Relaxed structures from a DFT study of Fe on Si's site at the perfect screw dislocation in Si (Fd-3m)

They can include metastable forms and reference structures, such as a clean host or a free molecule. Learned potentials proposed many of the starting structures, and made any amorphous part.

The defect in the dipole's cell (FeSi575, charge -2, net moment 1.6 μB), relaxed in r2SCAN:
576
Lattice="20.3435 -18.8596 1.9249 19.8426 18.8596 -1.9245 0 0 15.3992" pbc="T T T"
Si 28.892 9.806 -0.953
Si 13.272 8.993 -0.719
Si 26.66 9.054 -0.737
Si 13.274 6.632 -0.643
Si 15.498 9.782 -0.563
Si 24.412 13.003 -0.573
Si 17.761 5.877 -0.467
Si 24.443 5.913 -0.533
Si 19.981 6.681 -0.453
Si 19.971 9.038 -0.496
Si 22.195 9.84 -0.535
Si 15.493 12.14 -0.534
Si 22.187 12.199 -0.484
Si 17.716 12.936 -0.45
Si 17.79 3.522 -0.325
Si 17.695 15.292 -0.318
Si 19.909 16.102 -0.29
Si 13.57 -0.455 0.048
Si 15.735 0.364 -0.03
Si 39.057 0.383 0.013
Si 19.849 18.454 -0.04
Si 5.595 0.438 0.082
Si 24.651 -3.506 0.388
Si 13.506 -2.814 0.361
Si 28.805 0.53 0.367
Si 5.487 2.783 0.359
Si 34.529 3.478 0.4
Si 26.871 -2.696 0.522
Si 32.316 2.658 0.532
Si 11.32 -3.704 0.646
Si 7.719 3.509 0.608
Si 11.307 -6.024 0.721
Si 7.71 5.885 0.699
Si 29.147 -6.66 0.823
Si 30.014 6.667 0.855
Si 30.022 9.025 0.927
Si 9.056 -6.693 1.047
Si 9.925 6.657 1.041
Si 9.924 9.021 0.957
Si 31.359 -5.872 1.156
Si 31.35 -3.497 1.224
Si 27.761 6.004 1.179
Si 12.158 9.772 1.173
Si 25.548 9.839 1.237
Si 12.203 2.681 1.342
Si 27.747 3.688 1.254
Si 14.404 5.856 1.331
Si 25.546 12.205 1.301
Si 6.764 -2.669 1.381
Si 16.63 6.649 1.432
Si 23.326 6.7 1.402
Si 16.62 9.006 1.38
Si 23.319 9.058 1.372
Si 18.843 9.806 1.428
Si 14.377 12.917 1.385
Si 4.545 -3.492 1.503
Si 33.584 -2.791 1.524
Si 25.566 2.791 1.536
Si 14.423 3.495 1.484
Si 21.104 5.9 1.478
Si 18.833 12.163 1.471
Si 21.054 12.964 1.465
Si 10.287 -0.552 1.606
Si 18.914 2.735 1.633
Si 21.128 3.543 1.611
Si 21.025 15.319 1.607
Si 33.506 -0.447 1.842
Si 25.503 0.432 1.848
Si 23.338 -0.383 1.921
Si 2.196 0.412 1.911
Si 12.407 0.356 1.883
Si 18.989 0.384 1.9
Si 35.72 0.359 1.929
Si 16.783 -0.432 1.952
Si 6.674 -0.343 2.03
Si 19.156 -16.125 2.184
Si 21.367 -15.309 2.205
Si 21.281 -3.541 2.206
Si 16.832 -2.786 2.185
Si 23.491 -2.726 2.248
Si 21.347 -12.954 2.334
Si 19.09 -6.702 2.339
Si 21.308 -5.895 2.346
Si 14.621 -3.592 2.291
Si 35.66 2.704 2.273
Si 4.361 3.571 2.286
Si 16.884 -12.219 2.378
Si 23.566 -12.15 2.407
Si 16.878 -9.862 2.427
Si 23.567 -9.792 2.438
Si 19.098 -9.058 2.382
Si 14.633 -5.947 2.422
Si 14.663 -13.023 2.471
Si 25.791 -6.628 2.506
Si 10.157 -2.776 2.515
Si 12.413 -9.094 2.626
Si 25.786 -8.983 2.572
Si 12.418 -6.745 2.633
Si 28.041 -3.489 2.563
Si 31.156 3.486 2.568
Si 28.027 -5.857 2.688
Si 8.815 2.864 2.655
Si 31.151 5.848 2.707
Si 28.784 0.577 2.847
Si 8.709 0.557 2.933
Si 28.894 9.826 2.906
Si 7.935 -5.872 3.038
Si 11.058 5.851 3.034
Si 32.504 -6.737 3.079
Si 28.904 2.882 3.098
Si 26.661 9.075 3.148
Si 7.947 -3.502 3.158
Si 30.255 -2.76 3.179
Si 11.064 3.485 3.178
Si 13.282 6.641 3.221
Si 26.658 6.721 3.16
Si 13.273 9.003 3.151
Si 24.437 5.929 3.33
Si 15.501 9.784 3.292
Si 22.193 9.832 3.313
Si 15.492 12.14 3.324
Si 24.41 12.989 3.267
Si 34.71 -3.588 3.439
Si 17.755 5.87 3.382
Si 19.978 6.674 3.395
Si 19.968 9.031 3.352
Si 22.186 12.19 3.363
Si 17.713 12.941 3.406
Si 3.393 -2.723 3.486
Si 15.562 2.702 3.469
Si 17.781 3.512 3.523
Si 24.45 3.574 3.456
Si 17.688 15.297 3.543
Si 36.924 -2.786 3.551
Si 22.241 2.766 3.561
Si 19.902 16.104 3.568
Si 26.757 -0.336 3.732
Si 3.238 -0.382 3.829
Si 36.884 -0.433 3.8
Si 15.614 0.359 3.83
Si 22.283 0.415 3.829
Si 39.087 0.381 3.847
Si 19.824 18.454 3.846
Si 13.387 -0.459 3.93
Si 20.096 -0.404 3.856
Si 5.405 0.432 3.903
Si 32.511 0.358 3.872
Si 22.494 -16.097 4.104
Si 18.033 -15.346 4.146
Si 17.95 -3.572 4.125
Si 20.159 -2.757 4.099
Si 30.389 -0.548 4.115
Si 24.636 -3.489 4.232
Si 13.494 -2.804 4.211
Si 5.471 2.791 4.212
Si 18.009 -12.99 4.282
Si 24.687 -12.935 4.335
Si 20.228 -12.183 4.27
Si 20.222 -9.825 4.309
Si 22.444 -9.02 4.349
Si 15.756 -6.729 4.335
Si 22.438 -6.661 4.296
Si 17.973 -5.927 4.257
Si 26.855 -2.668 4.345
Si 34.522 3.485 4.258
Si 13.539 -12.243 4.442
Si 15.758 -9.086 4.368
Si 24.66 -5.852 4.387
Si 32.301 2.68 4.4
Si 26.91 -12.152 4.503
Si 13.539 -9.89 4.506
Si 26.91 -9.797 4.513
Si 11.262 -3.528 4.463
Si 7.658 3.682 4.494
Si 11.269 -5.904 4.558
Si 7.668 6.001 4.565
Si 29.144 -6.684 4.676
Si 30.02 6.65 4.697
Si 29.139 -9.042 4.753
Si 9.926 9.026 4.809
Si 30.02 9.013 4.772
Si 9.052 -6.67 4.906
Si 9.921 6.668 4.886
Si 31.397 -6.017 4.991
Si 31.41 -3.699 5.046
Si 27.799 5.894 5.038
Si 27.804 3.527 5.127
Si 12.155 9.783 5.052
Si 25.533 9.864 5.097
Si 6.774 -2.702 5.201
Si 12.213 2.65 5.222
Si 14.405 5.84 5.187
Si 16.623 9.002 5.232
Si 23.313 9.061 5.227
Si 25.532 12.219 5.16
Si 14.375 12.917 5.245
Si 4.552 -3.511 5.341
Si 14.431 3.475 5.342
Si 21.098 5.903 5.332
Si 16.63 6.643 5.285
Si 23.317 6.703 5.262
Si 18.847 9.804 5.278
Si 18.84 12.162 5.32
Si 21.063 12.968 5.313
Si 33.593 -2.812 5.371
Si 25.576 2.785 5.382
Si 8.693 0.531 5.454
Si 18.909 2.736 5.484
Si 21.121 3.548 5.466
Si 21.039 15.325 5.453
Si 33.654 -0.456 5.714
Si 6.574 -0.377 5.735
Si 18.98 0.384 5.739
Si 25.662 0.439 5.663
Si 16.786 -0.433 5.762
Si 23.446 -0.375 5.759
Si 2.19 0.409 5.816
Si 35.822 0.354 5.781
Si 12.306 0.324 5.877
Si 19.166 -16.128 6.032
Si 16.829 -2.785 6.029
Si 21.377 -15.318 6.053
Si 14.619 -3.596 6.138
Si 21.282 -3.534 6.057
Si 23.494 -2.72 6.1
Si 35.673 2.696 6.116
Si 4.356 3.569 6.144
Si 21.353 -12.962 6.183
Si 16.883 -12.216 6.231
Si 19.099 -9.054 6.235
Si 19.092 -6.698 6.192
Si 21.31 -5.89 6.198
Si 14.662 -13.018 6.33
Si 23.571 -12.159 6.258
Si 16.878 -9.859 6.279
Si 23.564 -9.803 6.287
Si 25.782 -6.658 6.348
Si 14.634 -5.95 6.264
Si 25.79 -9.019 6.415
Si 12.411 -6.734 6.436
Si 27.999 -3.506 6.38
Si 8.822 2.754 6.363
Si 31.129 3.472 6.443
Si 12.408 -9.092 6.45
Si 28.006 -5.871 6.529
Si 10.165 -2.883 6.508
Si 30.367 -0.593 6.605
Si 31.136 5.842 6.562
Si 10.271 -0.576 6.782
Si 28.892 9.809 6.752
Si 7.919 -5.867 6.899
Si 30.251 -2.898 6.884
Si 11.042 5.85 6.878
Si 32.495 -6.723 6.982
Si 7.916 -3.501 7.039
Si 11.031 3.482 7.001
Si 26.661 6.711 6.977
Si 13.276 8.983 7.003
Si 26.66 9.062 6.978
Si 28.912 2.755 7.053
Si 13.276 6.624 7.068
Si 15.5 9.779 7.142
Si 24.413 13.004 7.13
Si 17.762 5.877 7.236
Si 24.443 5.918 7.176
Si 19.981 6.681 7.25
Si 19.972 9.038 7.206
Si 22.195 9.841 7.168
Si 15.497 12.137 7.175
Si 22.188 12.199 7.218
Si 34.697 -3.59 7.303
Si 3.415 -2.725 7.328
Si 15.58 2.707 7.329
Si 24.462 3.561 7.311
Si 17.718 12.935 7.253
Si 36.909 -2.784 7.414
Si 22.247 2.762 7.408
Si 17.791 3.522 7.379
Si 17.696 15.29 7.387
Si 19.909 16.102 7.41
Si 32.378 0.294 7.591
Si 13.572 -0.454 7.75
Si 3.371 -0.38 7.685
Si 20.101 -0.403 7.697
Si 26.65 -0.385 7.69
Si 36.838 -0.437 7.712
Si 15.737 0.365 7.674
Si 22.316 0.411 7.659
Si 39.038 0.377 7.725
Si 19.845 18.454 7.663
Si 5.596 0.438 7.783
Si 28.774 0.515 7.883
Si 22.486 -16.096 7.968
Si 18.039 -15.345 7.991
Si 17.947 -3.566 7.975
Si 20.16 -2.755 7.951
Si 18.012 -12.991 8.129
Si 20.229 -12.185 8.116
Si 22.433 -6.67 8.145
Si 17.968 -5.923 8.108
Si 24.625 -3.513 8.075
Si 13.508 -2.814 8.063
Si 5.487 2.784 8.06
Si 34.519 3.457 8.098
Si 24.687 -12.935 8.195
Si 20.222 -9.83 8.158
Si 15.753 -9.086 8.22
Si 22.441 -9.026 8.197
Si 15.749 -6.728 8.187
Si 24.653 -5.87 8.232
Si 26.838 -2.711 8.206
Si 32.303 2.627 8.222
Si 13.525 -12.236 8.295
Si 11.321 -3.703 8.347
Si 7.719 3.511 8.309
Si 26.903 -12.133 8.401
Si 13.525 -9.871 8.354
Si 26.905 -9.783 8.391
Si 11.308 -6.023 8.422
Si 7.71 5.887 8.4
Si 29.135 -6.676 8.521
Si 29.14 -9.036 8.604
Si 30.022 6.656 8.556
Si 30.023 9.017 8.627
Si 9.056 -6.691 8.749
Si 9.925 6.66 8.742
Si 9.922 9.026 8.66
Si 31.348 -5.901 8.856
Si 31.335 -3.532 8.927
Si 27.78 5.968 8.884
Si 12.152 9.79 8.883
Si 25.548 9.841 8.947
Si 12.203 2.681 9.043
Si 27.783 3.639 8.962
Si 14.405 5.853 9.038
Si 25.546 12.207 9.006
Si 6.765 -2.668 9.082
Si 16.63 6.649 9.134
Si 23.327 6.701 9.109
Si 16.622 9.006 9.083
Si 23.319 9.059 9.075
Si 18.844 9.807 9.129
Si 14.372 12.928 9.086
Si 4.546 -3.492 9.204
Si 33.564 -2.797 9.223
Si 25.59 2.778 9.24
Si 14.423 3.493 9.187
Si 21.105 5.9 9.182
Si 18.835 12.163 9.173
Si 21.055 12.966 9.166
Si 10.287 -0.552 9.305
Si 18.918 2.734 9.337
Si 21.131 3.543 9.318
Si 21.027 15.32 9.307
Si 33.376 -0.47 9.597
Si 23.399 -0.38 9.642
Si 35.631 0.337 9.643
Si 2.194 0.413 9.611
Si 12.405 0.356 9.583
Si 18.994 0.384 9.609
Si 25.591 0.423 9.587
Si 16.786 -0.433 9.656
Si 6.677 -0.342 9.729
Si 19.148 -16.13 9.891
Si 21.361 -15.314 9.908
Si 21.287 -3.54 9.908
Si 16.835 -2.787 9.888
Si 21.343 -12.958 10.036
Si 19.091 -6.704 10.04
Si 21.31 -5.896 10.048
Si 14.622 -3.593 9.993
Si 23.501 -2.728 9.954
Si 35.632 2.682 9.982
Si 4.362 3.575 9.986
Si 16.878 -12.228 10.078
Si 23.562 -12.154 10.108
Si 16.874 -9.869 10.127
Si 23.562 -9.797 10.139
Si 19.096 -9.061 10.083
Si 14.634 -5.948 10.123
Si 14.655 -13.038 10.17
Si 25.782 -6.634 10.203
Si 28.025 -3.5 10.214
Si 10.156 -2.775 10.216
Si 12.414 -9.097 10.328
Si 25.781 -8.987 10.271
Si 12.418 -6.747 10.334
Si 31.168 3.457 10.273
Si 28.013 -5.861 10.377
Si 28.994 0.416 10.351
Si 8.816 2.867 10.354
Si 31.156 5.825 10.406
Si 8.711 0.559 10.632
Si 28.895 9.82 10.606
Si 7.935 -5.871 10.74
Si 30.185 -2.573 10.728
Si 11.058 5.855 10.735
Si 32.491 -6.712 10.796
Si 28.955 2.747 10.775
Si 26.667 9.056 10.848
Si 7.948 -3.501 10.859
Si 11.063 3.488 10.878
Si 13.28 6.648 10.921
Si 26.672 6.694 10.861
Si 13.27 9.014 10.852
Si 24.445 5.919 11.03
Si 15.499 9.79 10.99
Si 22.192 9.834 11.014
Si 15.49 12.147 11.022
Si 24.409 12.994 10.968
Si 34.7 -3.576 11.144
Si 17.755 5.87 11.082
Si 19.976 6.675 11.095
Si 19.969 9.032 11.053
Si 22.186 12.192 11.064
Si 17.712 12.944 11.104
Si 3.394 -2.721 11.186
Si 15.563 2.699 11.169
Si 17.78 3.512 11.222
Si 24.468 3.563 11.158
Si 17.688 15.3 11.239
Si 36.917 -2.783 11.251
Si 22.254 2.76 11.263
Si 19.902 16.106 11.265
Si 3.242 -0.38 11.525
Si 26.915 -0.374 11.468
Si 36.858 -0.43 11.494
Si 15.609 0.356 11.529
Si 22.312 0.409 11.537
Si 39.069 0.381 11.54
Si 19.827 18.456 11.533
Si 13.384 -0.461 11.63
Si 20.116 -0.405 11.558
Si 5.408 0.435 11.601
Si 32.221 0.222 11.655
Si 22.494 -16.096 11.805
Si 18.011 -15.361 11.848
Si 17.956 -3.573 11.827
Si 20.168 -2.758 11.804
Si 24.65 -3.498 11.933
Si 13.493 -2.806 11.911
Si 5.474 2.795 11.911
Si 17.997 -13.002 11.983
Si 24.69 -12.93 12.035
Si 20.219 -12.19 11.971
Si 20.218 -9.832 12.01
Si 22.44 -9.024 12.049
Si 15.757 -6.733 12.035
Si 22.438 -6.665 11.997
Si 17.974 -5.929 11.958
Si 26.879 -2.701 12.041
Fe 30.146 -0.612 11.967
Si 34.475 3.44 11.965
Si 13.538 -12.255 12.142
Si 15.756 -9.091 12.068
Si 24.66 -5.858 12.089
Si 32.246 2.6 12.125
Si 26.913 -12.142 12.203
Si 13.539 -9.9 12.206
Si 26.915 -9.785 12.213
Si 11.261 -3.53 12.162
Si 7.66 3.687 12.193
Si 11.268 -5.906 12.258
Si 7.672 6.008 12.264
Si 29.143 -6.652 12.368
Si 30.024 6.634 12.395
Si 29.143 -9.017 12.451
Si 9.927 9.043 12.504
Si 30.02 9 12.469
Si 9.052 -6.675 12.606
Si 9.923 6.682 12.584
Si 31.367 -5.879 12.66
Si 31.359 -3.509 12.679
Si 27.817 5.835 12.726
Si 12.146 9.829 12.734
Si 27.842 3.446 12.82
Si 25.534 9.862 12.789
Si 6.774 -2.701 12.901
Si 12.212 2.65 12.921
Si 14.404 5.84 12.882
Si 16.622 9.005 12.929
Si 23.314 9.059 12.924
Si 25.532 12.217 12.856
Si 14.37 12.933 12.938
Si 4.552 -3.508 13.041
Si 14.43 3.475 13.039
Si 21.098 5.902 13.029
Si 16.628 6.645 12.982
Si 23.319 6.701 12.956
Si 18.846 9.806 12.976
Si 18.839 12.164 13.017
Si 21.061 12.969 13.012
Si 33.583 -2.769 13.065
Si 25.598 2.763 13.079
Si 8.693 0.533 13.154
Si 18.909 2.735 13.18
Si 21.122 3.547 13.16
Si 21.038 15.327 13.151
Si 6.575 -0.375 13.434
Si 33.625 -0.416 13.409
Si 18.975 0.382 13.428
Si 25.734 0.42 13.36
Si 16.783 -0.436 13.456
Si 23.494 -0.381 13.459
Si 2.193 0.412 13.508
Si 35.805 0.364 13.474
Si 12.303 0.324 13.575
Si 19.16 -16.129 13.731
Si 16.827 -2.787 13.727
Si 21.373 -15.318 13.751
Si 14.617 -3.598 13.836
Si 21.296 -3.535 13.761
Si 23.515 -2.724 13.805
Si 35.67 2.702 13.815
Si 4.358 3.572 13.841
Si 21.353 -12.961 13.882
Si 16.866 -12.233 13.932
Si 19.093 -9.061 13.935
Si 19.092 -6.702 13.892
Si 21.312 -5.892 13.899
Si 14.642 -13.051 14.032
Si 23.572 -12.155 13.957
Si 16.871 -9.871 13.979
Si 23.569 -9.798 13.987
Si 14.632 -5.954 13.963
Si 12.407 -9.098 14.149
Si 25.795 -9.009 14.116
Si 12.409 -6.739 14.135
Si 25.794 -6.646 14.052
Si 28.031 -3.482 14.088
Si 8.823 2.756 14.061
Si 28.018 -5.849 14.234
Si 10.163 -2.883 14.207
Si 31.113 3.467 14.154
Si 31.131 5.836 14.269
Si 30.384 -0.442 14.377
Si 10.27 -0.576 14.482
Si 32.477 -6.66 14.647
Si 7.918 -5.867 14.597
Si 30.26 -2.765 14.589
Si 11.042 5.854 14.574
Si 7.915 -3.501 14.737
Si 11.032 3.485 14.699
Si 26.662 6.701 14.65
Si 28.909 2.737 14.807
Si 34.693 -3.575 14.985
Si 3.414 -2.723 15.027
Si 15.579 2.707 15.026
Si 24.46 3.557 14.994
Si 36.909 -2.779 15.107
Si 22.244 2.759 15.099
Si 32.41 0.332 15.335
Si 22.302 0.406 15.33
Si 3.369 -0.379 15.382
Si 20.09 -0.406 15.381
Si 26.689 -0.367 15.425
Si 36.865 -0.43 15.382
Si 20.158 -2.757 15.646
Si 22.488 -16.094 15.664
Si 18.036 -15.341 15.689
Si 17.946 -3.568 15.672
Si 18.012 -12.989 15.828
Si 20.23 -12.182 15.814
Si 22.44 -6.666 15.846
Si 17.966 -5.925 15.806
Si 24.691 -12.931 15.894
Si 20.224 -9.827 15.857
Si 15.75 -9.088 15.918
Si 22.445 -9.022 15.896
Si 15.747 -6.73 15.885
Si 24.662 -5.863 15.935
Si 13.519 -12.241 15.995
Si 26.906 -12.128 16.1
Si 13.523 -9.875 16.053
Si 26.911 -9.776 16.09
Si 29.145 -9.024 16.306
